Relaxed surfaces of Ni2MnSn (Fm-3m)

Miller indices refer to the conventional cell with roughly a = 6.0 Å. A slab's termination, or an adsorbate's site, needn't be the most stable one. Unless it was free, the lattice is the bulk crystal's, which may come from another functional.

A (210) slab (6 Mn, 12 Ni and 6 Sn atoms, net moment 27 μB), relaxed in RPBE with the first 12 atoms held:
24
Lattice="6.1213 0 0 -3.0607 6.8439 0 0 0 21.8083" pbc="T T F"
Ni 1.53 0.684 9.193
Ni 4.591 0.684 9.193
Mn 0 5.475 9.878
Sn 3.061 5.475 9.878
Ni -1.53 3.422 10.562
Ni 1.53 3.422 10.562
Mn 0 1.369 11.246
Sn 3.061 1.369 11.246
Ni -1.53 6.159 11.931
Ni 1.53 6.159 11.931
Sn 0 4.106 12.615
Mn 3.061 4.106 12.615
Sn 0 6.832 7.024
Mn 3.061 6.729 7.232
Ni -1.478 4.831 7.969
Ni 1.478 4.831 7.969
Sn 0 2.708 8.367
Mn 3.061 2.723 8.452
Ni 1.596 2.092 13.245
Ni 4.525 2.092 13.245
Mn 3.061 0.018 13.96
Sn 0 0.238 14.187
Ni -1.691 4.91 14.404
Ni 1.691 4.91 14.404

A (210) slab (6 Mn, 12 Ni and 6 Sn atoms, net moment 27 μB), relaxed in RPBE with the first 14 atoms held:
24
Lattice="6.1213 0 0 -3.0607 6.8439 0 0 0 21.8083" pbc="T T F"
Sn 0 6.832 5.774
Mn 3.061 6.729 5.982
Ni -1.478 4.831 6.719
Ni 1.478 4.831 6.719
Sn 0 2.708 7.117
Mn 3.061 2.723 7.202
Ni 1.53 0.684 7.943
Ni 4.591 0.684 7.943
Mn 0 5.475 8.628
Sn 3.061 5.475 8.628
Ni -1.53 3.422 9.312
Ni 1.53 3.422 9.312
Mn 0 1.369 9.996
Sn 3.061 1.369 9.996
Ni -1.588 6.212 10.724
Ni 1.588 6.212 10.724
Mn 3.061 4.111 11.246
Sn 0 4.096 11.4
Ni 1.63 2.109 12.002
Ni 4.491 2.109 12.002
Mn 3.061 0.014 12.716
Sn 0 0.306 12.985
Ni -1.755 4.919 13.099
Ni 1.755 4.919 13.099

A (210) slab (6 Mn, 12 Ni and 6 Sn atoms, net moment 26.9 μB), relaxed in RPBE with the first 14 atoms held:
24
Lattice="6.1213 0 0 -3.0607 6.8439 0 0 0 21.8083" pbc="T T F"
Ni -1.691 4.91 6.155
Ni 1.691 4.91 6.155
Sn 0 0.238 6.371
Mn 3.061 0.018 6.599
Ni 1.596 2.092 7.314
Ni 4.525 2.092 7.314
Sn 0 4.106 7.943
Mn 3.061 4.106 7.943
Ni -1.53 6.159 8.628
Ni 1.53 6.159 8.628
Mn 0 1.369 9.312
Sn 3.061 1.369 9.312
Ni -1.53 3.422 9.996
Ni 1.53 3.422 9.996
Mn 0 5.493 10.609
Sn 3.061 5.483 10.607
Ni 1.556 0.68 11.391
Ni 4.565 0.68 11.391
Mn 3.061 2.733 12.102
Sn 0 2.701 12.187
Ni -1.479 4.834 12.523
Ni 1.479 4.834 12.523
Mn 3.061 6.701 13.305
Sn 0 6.796 13.544

A (210) slab with H added as an adsorbate (1 H, 6 Mn, 12 Ni and 6 Sn atoms, net moment 26.2 μB), relaxed in RPBE with the first 14 atoms held:
25
Lattice="6.1213 0 0 -3.0607 6.8439 0 0 0 21.8083" pbc="T T F"
Ni -1.691 4.91 6.155
Ni 1.691 4.91 6.155
Sn 0 0.238 6.371
Mn 3.061 0.018 6.599
Ni 1.596 2.092 7.314
Ni 4.525 2.092 7.314
Sn 0 4.106 7.943
Mn 3.061 4.106 7.943
Ni -1.53 6.159 8.628
Ni 1.53 6.159 8.628
Mn 0 1.369 9.312
Sn 3.061 1.369 9.312
Ni -1.53 3.422 9.996
Ni 1.53 3.422 9.996
Sn 3.061 5.495 10.557
Mn 0 5.456 10.675
Ni 1.544 0.668 11.378
Ni 4.578 0.668 11.378
Mn 3.061 2.662 12.132
Sn 0 2.748 12.163
Ni -1.642 4.807 12.577
Ni 1.642 4.807 12.577
Mn 3.061 6.81 13.311
H 3.061 4.261 13.379
Sn 0 6.725 13.476

A (210) slab with H added as an adsorbate (1 H, 6 Mn, 12 Ni and 6 Sn atoms, net moment 26.7 μB), relaxed in RPBE with the first 14 atoms held:
25
Lattice="6.1213 0 0 -3.0607 6.8439 0 0 0 21.8083" pbc="T T F"
Sn 0 6.832 5.774
Mn 3.061 6.729 5.982
Ni -1.478 4.831 6.719
Ni 1.478 4.831 6.719
Sn 0 2.708 7.117
Mn 3.061 2.723 7.202
Ni 1.53 0.684 7.943
Ni 4.591 0.684 7.943
Mn 0 5.475 8.628
Sn 3.061 5.475 8.628
Ni -1.53 3.422 9.312
Ni 1.53 3.422 9.312
Mn 0 1.369 9.996
Sn 3.061 1.369 9.996
Ni -1.562 6.207 10.709
Ni 1.562 6.207 10.709
Mn 3.061 4.16 11.239
Sn 0 4.069 11.407
Ni 1.695 2.134 12.064
Ni 4.427 2.134 12.064
Mn 0 6.831 12.744
Sn 0 0.294 12.922
H 3.061 1.975 13.046
Ni -1.734 4.931 13.103
Ni 1.734 4.931 13.103
